Relaxed structures from a DFT study of interstitial O in amorphous In-Ga-Zn oxide (In:Ga:Zn = 3:2:1)

They can include metastable forms and reference structures, such as a clean host or a free molecule. Learned potentials proposed many of the starting structures, and made any amorphous part.

A periodic cell (Ga24In36O103Zn12, charge -2), relaxed in HSE06:
175
Lattice="13.0886 0 0 0 13.0886 0 0 0 13.0886" pbc="T T T"
O 2.853 0.686 0.084
O 5.201 2.972 0.092
O 3.051 10.843 0.237
Ga 7.565 8.334 0.325
O 3.796 5.407 0.371
O 10.651 0.405 0.494
In 12.648 7.338 0.569
O 3.264 8.161 0.64
O 0.125 1.27 0.846
O 10.799 8.312 0.839
In 7.158 11.55 1.046
O 7.988 4.756 1.126
O 11.677 5.366 1.065
O 0.508 9.201 1.203
O 5.528 10.301 1.164
Ga 1.849 1.59 1.344
O 5.642 0.129 1.442
Ga 8.415 2.935 1.415
Zn 4.739 6.909 1.37
O 10.2 3.098 1.643
In 3.709 12.314 1.558
In 4.337 3.899 1.744
O 2.266 3.328 1.761
In 0.746 4.719 1.811
O 11 10.859 1.789
Zn 11.649 1.866 1.914
O 7.689 7.81 2.093
O 5.623 5.495 2.328
Zn 2.144 8.363 2.258
Zn 10.238 12.541 2.273
O 0.878 6.708 2.394
Ga 7.433 5.901 2.584
O 8.409 11.906 2.593
O 2.588 0.634 2.725
In 9.759 8.162 2.667
In 12.644 10.135 2.827
O 12.651 3.388 2.95
In 10.716 4.636 2.902
Zn 6.002 1.318 3.049
O 7.601 2.437 2.973
Zn 5.083 9.655 2.974
O 9.355 6.156 3.159
O 4.084 7.997 3.184
O 11.422 0.572 3.343
O 3.825 11.148 3.321
O 4.616 2.716 3.541
O 1.201 9.086 3.828
O 0.546 11.717 3.815
O 11.257 8.959 3.897
O 6.46 10.375 4.249
Ga 12.907 0.222 4.293
O 11.95 5.577 4.314
Ga 7.776 12.027 4.33
O 6.125 12.962 4.312
O 7.171 5.45 4.412
In 0.508 6.992 4.492
In 2.96 1.564 4.58
O 8.839 0.517 4.72
Ga 8.412 2.328 4.744
Ga 12.881 3.967 4.705
In 2.224 10.735 4.734
O 9.63 3.768 4.76
O 1.349 4.883 4.814
O 8.838 8.23 4.818
In 5.685 4.088 4.911
O 4.045 5.38 4.898
Ga 3.911 7.254 4.861
O 0.872 1.59 4.991
Ga 4.934 11.695 4.964
In 8.901 6.068 5.312
O 3.345 12.761 5.44
In 6.985 8.823 5.496
O 6.736 2.428 5.571
O 2.301 7.464 5.717
In 10.345 9.452 5.693
O 8.844 11.171 5.717
O 4.074 10.226 5.8
O 5.406 7.545 5.875
Ga 2.741 4.657 5.959
O 12.149 13.023 6.038
In 10.099 0.055 6.261
O 3.156 2.881 6.258
O 12.213 3.312 6.27
O 12.698 7.599 6.266
Zn 5.972 1.004 6.621
Ga 10.451 3.683 6.635
O 1.191 10.529 6.601
O 9.434 2.151 6.742
O 10.248 5.519 6.743
O 6.057 12.134 6.801
O 11.33 10.687 6.946
O 7.774 6.906 7.043
In 0.145 1.639 7.083
O 5.804 4.597 7.063
Ga 6.032 6.407 7.218
In 1.24 8.562 7.24
Ga 12.908 11.633 7.195
Ga 11.453 6.79 7.36
Zn 3.024 12.501 7.361
O 10.267 8.233 7.521
O 6.861 9.511 7.452
Zn 5.065 10.319 7.454
O 2.468 5.254 7.666
In 7.852 11.393 7.733
O 1.157 12.936 7.796
O 4.241 0.922 7.857
O 9.261 12.923 8.153
O 11.736 1.169 8.477
O 6.676 1.695 8.463
In 3.07 2.519 8.546
O 1.019 2.914 8.54
Zn 0.722 4.804 8.492
Ga 6.169 3.54 8.559
In 8.306 8.221 8.608
In 8.757 1.968 8.727
O 12.293 5.918 8.71
O 3.956 11.27 8.748
O 10.436 3.677 8.818
O 5.348 6.956 8.809
O 2.718 8.495 8.768
O 12.938 8.644 8.875
In 11.175 9.703 8.941
O 9.13 10.207 9.02
In 3.309 6.483 9.062
O 12.339 11.524 9.109
O 7.842 3.93 9.208
In 5.34 13.064 9.349
O 4.603 3.655 9.512
O 6.87 11.772 9.573
Ga 9.338 4.864 9.705
In 10.739 12.739 9.737
O 9.374 6.692 9.758
Ga 3.186 9.965 9.853
In 0.914 12.633 9.941
O 2.451 0.911 10.024
In 11.688 2.452 10.069
O 1.499 5.75 10.205
In 13.038 7.176 10.284
O 9.774 1.416 10.498
O 7.404 8.709 10.468
O 1.787 10.864 10.632
In 5.796 7.472 10.878
In 8.044 10.749 10.948
O 12.505 0.602 11.041
O 3.983 6.365 11.008
O 4.953 0.919 11.14
O 10.762 9.076 11.056
O 4.349 9.291 11.126
Ga 9.962 7.471 11.367
O 9.897 11.736 11.399
O 12.365 3.677 11.537
Zn 1.162 4.204 11.509
O 6.5 5.423 11.474
Ga 3.221 1.465 11.574
O 2.797 3.257 11.552
O 9.554 4.591 11.629
In 4.644 4.371 11.668
O 11.575 6.554 11.714
O 0.911 8.115 11.924
Zn 9.188 0.551 12.264
O 7.404 12.51 12.331
Ga 11.255 4.834 12.435
In 2.501 6.73 12.398
Ga 8.002 5.283 12.462
O 8.62 7.057 12.552
In 1.23 10.169 12.552
O 12.636 11.38 12.592
Ga 12.303 0.088 12.822
In 6.18 1.176 12.764
In 10.736 10.297 12.881
O 8.038 2.012 13.005
O 0.903 5.538 12.98
O 5.816 7.967 12.987
Ga 4.377 9.508 12.988
O 8.324 9.974 13.047
